Relaxed surfaces of Hf2Zr6C7 (P4332)

Miller indices refer to the conventional cell with roughly a = 9.4 Å. A slab's termination, or an adsorbate's site, needn't be the most stable one. Unless it was free, the lattice is the bulk crystal's, which may come from another functional.

A (100) slab (56 C, 16 Hf and 48 Zr atoms), relaxed in r2SCAN:
120
Lattice="9.4015 0 0 0 9.4015 0 0 0 31.6593" pbc="T T F"
C 1.16 1.169 7.601
C 5.882 1.162 7.618
C 3.525 3.541 7.646
C 1.178 5.884 7.602
Zr 1.237 8.229 7.551
C 3.525 8.209 7.631
Zr 8.228 1.047 7.711
Zr 3.534 1.134 7.732
Zr 1.32 3.527 7.652
Zr 5.742 3.511 7.674
Hf 3.522 5.917 7.746
C 5.873 5.882 7.655
Zr 8.246 6.018 7.687
Hf 5.843 8.236 7.723
C 8.227 8.225 7.654
C 8.231 1.16 9.93
Zr 1.16 1.268 9.95
C 1.181 3.525 9.921
C 5.868 3.516 9.916
Zr 1.17 5.776 9.945
Zr 5.878 5.844 9.887
C 3.511 5.884 9.938
C 8.244 5.892 9.908
C 3.52 1.169 9.96
Hf 5.882 1.194 9.956
Hf 3.543 3.535 9.999
Zr 8.195 3.526 10.037
Zr 3.612 8.211 9.99
C 5.872 8.231 9.954
Zr 8.126 8.224 10.019
Zr 3.494 1.176 12.218
C 1.167 1.181 12.289
C 5.876 1.177 12.294
Hf 8.245 1.164 12.287
Zr 5.849 3.423 12.307
Hf 1.19 3.505 12.315
C 3.522 3.53 12.297
C 8.226 3.528 12.296
C 1.173 5.874 12.298
Zr 3.419 5.879 12.29
Zr 8.331 5.899 12.306
C 3.528 8.223 12.305
C 8.225 8.229 12.316
Zr 5.868 8.333 12.345
Zr 1.177 8.259 12.423
Zr 8.225 3.552 14.547
Zr 3.529 3.627 14.623
C 8.23 5.88 14.65
Hf 8.207 8.211 14.637
Zr 1.073 1.21 14.662
Zr 5.98 1.181 14.689
C 8.225 1.177 14.653
C 1.171 3.532 14.654
C 5.879 3.53 14.658
Hf 1.157 5.854 14.676
C 3.526 5.874 14.654
Zr 3.556 8.124 14.656
C 1.173 8.226 14.656
C 5.883 8.223 14.664
Zr 5.906 5.87 14.761
Zr 1.205 8.232 16.899
Zr 8.229 1.074 17.036
C 1.178 1.171 17.002
C 5.871 1.169 17.006
Zr 1.28 3.519 16.971
C 3.524 3.524 17.006
Zr 5.774 3.491 16.997
C 1.182 5.88 16.995
Hf 3.506 5.892 17.023
C 5.874 5.876 17.003
Zr 8.257 5.978 17.003
C 3.529 8.222 17.01
Hf 5.857 8.248 16.983
C 8.227 8.229 17.005
Zr 3.524 1.149 17.113
Zr 5.878 5.843 19.236
Hf 5.89 1.196 19.344
Zr 1.168 5.769 19.314
C 3.524 5.873 19.344
C 3.525 1.173 19.363
C 8.223 1.171 19.362
Zr 1.149 1.278 19.352
C 1.175 3.524 19.366
Hf 3.545 3.537 19.372
C 5.868 3.52 19.371
Zr 8.194 3.525 19.442
C 8.228 5.879 19.354
Zr 3.63 8.203 19.353
C 5.874 8.228 19.361
Zr 8.12 8.223 19.369
Zr 3.495 1.175 21.622
Zr 3.426 5.878 21.641
C 1.167 1.185 21.743
C 5.882 1.176 21.738
Hf 8.243 1.166 21.66
Zr 5.861 3.433 21.71
Hf 1.181 3.506 21.703
C 3.53 3.541 21.73
C 8.22 3.532 21.7
C 1.171 5.871 21.705
Zr 8.313 5.891 21.669
C 8.212 8.218 21.721
Zr 5.871 8.327 21.715
C 3.543 8.21 21.751
Zr 1.177 8.258 21.772
Zr 8.235 3.567 23.927
Zr 3.527 3.654 23.949
Hf 1.142 5.866 23.937
Hf 8.223 8.186 23.913
Zr 1.041 1.19 23.985
Zr 6.021 1.174 24.007
C 8.225 1.16 24.014
C 1.182 3.538 24.041
C 3.526 5.877 24.005
C 8.226 5.893 24.028
Zr 3.545 8.084 23.972
C 1.172 8.22 24.004
C 5.861 3.532 24.058
Zr 5.938 5.873 24.108
C 5.879 8.218 24.058

A (310) slab (112 C, 32 Hf and 96 Zr atoms), relaxed in r2SCAN:
240
Lattice="9.4015 0 0 0 29.7301 0 0 0 28.3896" pbc="T T F"
C 1.201 27.212 7.61
C 5.858 27.179 7.641
Zr 8.203 27.184 7.621
Hf 3.547 27.195 7.658
C 3.495 2.78 8.336
Zr 5.904 2.755 8.335
C 8.258 2.77 8.336
Zr 5.852 25.098 8.257
C 3.522 25.193 8.341
Hf 1.157 2.755 8.369
Hf 1.193 25.175 8.426
C 8.229 25.164 8.356
C 5.863 0.761 9.044
C 1.19 0.772 9.073
Hf 3.504 0.756 9.139
Zr 8.252 0.759 9.14
Zr 3.723 8.021 9.065
C 5.877 7.971 9.102
Zr 8.045 7.975 9.081
C 1.168 22.99 9.086
C 5.893 22.962 9.071
Zr 3.517 23.063 9.193
Zr 8.231 23.107 9.153
Zr 1.179 28.221 9.507
C 3.536 28.194 9.612
C 8.218 28.161 9.604
Zr 5.875 28.34 9.573
C 8.223 6.001 9.761
C 3.516 6.052 9.754
Zr 0.989 13.224 9.81
Zr 6.065 13.21 9.805
C 8.23 13.155 9.841
C 3.522 20.802 9.826
Zr 5.735 20.827 9.845
Zr 1.174 5.919 9.889
Zr 5.873 5.915 9.915
Zr 1.305 20.845 9.858
Zr 3.541 3.702 10.274
C 1.167 3.724 10.384
C 5.889 3.666 10.369
Hf 8.216 3.72 10.377
C 1.168 11.214 10.481
C 5.885 11.215 10.478
C 1.181 18.618 10.548
C 5.868 18.598 10.479
C 1.178 25.97 10.532
Zr 3.535 11.116 10.579
Zr 8.224 11.086 10.553
Hf 3.528 18.633 10.642
Zr 8.207 18.562 10.606
Zr 3.436 25.996 10.577
Zr 8.318 26.001 10.587
C 3.537 8.939 11.111
C 8.213 8.872 11.092
C 3.525 1.449 11.219
C 8.23 1.447 11.246
Hf 5.892 8.947 11.203
C 3.528 16.432 11.215
Zr 5.824 16.465 11.18
C 8.222 16.479 11.225
Zr 1.2 1.549 11.264
Hf 5.863 1.476 11.271
Zr 1.156 8.982 11.256
Hf 1.199 16.478 11.296
Zr 5.888 23.687 11.32
Hf 1.167 23.752 11.31
C 3.525 23.777 11.298
C 8.229 23.774 11.263
C 5.886 14.143 11.767
C 1.164 14.169 11.778
C 1.175 6.655 11.938
Zr 3.527 14.262 11.927
Zr 8.222 14.338 11.853
C 5.868 6.651 11.991
Hf 8.233 6.674 11.986
Zr 3.507 6.775 11.974
C 1.184 21.558 12.004
C 5.865 21.554 12.01
Zr 8.116 28.941 11.991
Zr 3.643 28.951 11.975
C 5.876 28.959 11.962
Hf 3.508 21.569 12.077
Zr 8.251 21.596 12.112
Zr 5.981 4.415 12.721
C 8.225 4.444 12.692
Zr 1.064 4.456 12.746
Zr 1.27 11.908 12.699
C 3.528 11.875 12.652
Zr 5.782 11.882 12.693
C 3.535 19.322 12.72
C 8.205 19.323 12.701
Zr 1.172 19.352 12.67
Zr 5.875 19.435 12.704
C 8.232 26.749 12.735
C 3.522 26.76 12.726
Zr 1.179 26.675 12.793
Zr 5.877 26.767 12.843
C 1.184 2.241 13.442
C 5.867 2.22 13.435
Zr 8.225 2.168 13.36
C 1.173 9.668 13.408
C 5.879 9.666 13.405
C 1.177 17.089 13.426
Zr 3.56 24.492 13.447
Zr 3.526 2.128 13.453
Hf 3.544 9.648 13.456
Zr 8.202 9.553 13.46
Zr 3.434 17.121 13.453
Zr 8.32 17.117 13.467
C 1.17 24.516 13.506
C 5.886 24.503 13.514
Hf 8.205 24.521 13.505
Zr 5.846 7.406 14.092
Hf 1.159 14.85 14.138
C 3.534 14.865 14.123
C 8.218 14.874 14.122
C 3.533 0.006 14.208
Hf 5.894 0.005 14.228
Hf 1.193 7.427 14.162
C 3.515 7.45 14.177
C 8.234 7.426 14.181
Zr 5.897 14.772 14.156
Zr 1.197 22.391 14.234
C 8.216 29.713 14.212
Zr 1.146 0.027 14.297
C 3.517 22.288 14.268
Hf 5.86 22.313 14.251
C 8.235 22.298 14.267
C 5.884 5.191 14.947
Zr 8.226 5.305 14.937
Hf 3.504 12.642 14.884
C 5.871 12.647 14.884
C 1.185 12.66 14.876
Zr 8.26 12.671 14.943
Zr 3.619 20.045 14.922
Zr 8.135 20.041 14.936
Hf 8.245 27.515 14.933
Zr 3.502 27.61 14.929
C 1.166 5.213 14.955
Zr 3.524 5.264 15.03
C 5.878 20.074 14.964
C 1.178 27.497 14.984
C 5.874 27.495 14.981
Zr 1.176 10.396 15.547
Zr 5.764 2.977 15.644
Zr 5.88 10.488 15.597
Zr 1.28 3.018 15.669
C 3.524 2.989 15.698
C 3.531 10.414 15.655
C 8.223 10.403 15.664
Zr 1.174 17.728 15.686
C 3.505 17.839 15.689
Zr 5.873 17.811 15.72
C 8.236 17.841 15.669
Zr 1.082 25.281 15.697
Zr 5.971 25.254 15.69
C 8.228 25.287 15.737
Zr 3.551 15.567 16.277
Hf 8.208 15.593 16.312
Zr 8.207 0.658 16.416
C 1.167 0.782 16.398
Hf 3.532 0.759 16.403
C 1.175 8.204 16.427
Zr 3.415 8.222 16.399
Zr 8.344 8.211 16.415
C 1.164 15.609 16.38
C 5.884 15.605 16.386
C 5.876 0.778 16.451
Zr 3.522 22.825 16.537
Zr 8.227 22.9 16.463
C 1.186 23.02 16.623
C 5.865 22.994 16.611
Zr 5.9 5.883 17.126
Hf 1.162 5.956 17.119
C 3.529 5.986 17.144
C 3.528 13.388 17.127
Hf 5.868 13.411 17.08
C 8.226 13.385 17.091
Zr 1.187 13.475 17.07
Hf 5.9 20.684 17.094
Zr 5.857 28.18 17.134
C 8.226 5.983 17.17
Zr 1.123 20.697 17.21
C 3.521 20.683 17.165
C 8.228 20.731 17.175
Hf 1.192 28.215 17.186
C 8.237 28.224 17.279
C 3.512 28.291 17.298
Hf 8.228 18.529 17.748
Zr 3.617 11.162 17.802
Zr 8.137 11.167 17.812
C 5.882 18.545 17.841
Zr 3.506 18.601 17.784
Zr 8.236 26.046 17.811
Zr 3.523 26.077 17.837
C 5.879 11.193 17.858
C 1.167 18.565 17.91
C 1.185 25.947 17.912
C 5.869 25.949 17.909
Hf 3.515 3.712 18.013
C 5.868 3.709 18.006
C 1.188 3.766 18.02
Zr 8.242 3.731 18.116
Zr 1.172 1.518 18.474
Zr 5.875 1.513 18.5
Zr 1.035 16.335 18.545
Zr 6.006 16.318 18.532
C 3.53 24.008 18.549
C 3.522 1.431 18.629
C 8.217 1.38 18.635
C 8.223 16.361 18.564
Zr 5.69 23.939 18.58
Zr 1.364 23.953 18.585
Zr 1.174 8.823 18.816
C 3.517 9.002 18.786
C 8.237 8.969 18.778
Zr 5.88 8.942 18.882
Zr 3.551 6.674 19.249
Zr 3.53 14.055 19.237
Zr 8.218 14.1 19.197
C 1.162 6.671 19.345
C 5.89 6.66 19.316
Hf 8.205 6.677 19.251
C 1.193 14.2 19.319
C 5.869 14.172 19.304
Zr 8.424 29.141 19.325
C 1.176 29.192 19.288
Zr 3.345 29.187 19.309
Hf 5.858 4.677 20.021
C 3.528 11.998 20.034
Hf 5.893 11.987 19.964
C 8.223 11.97 20.048
Zr 1.204 4.678 20.055
C 3.558 4.662 20.054
C 8.196 4.653 20.053
Zr 1.151 12.064 20.133
C 1.157 9.984 20.748
Hf 8.247 9.968 20.731
Zr 3.503 9.979 20.769
C 5.902 9.951 20.78
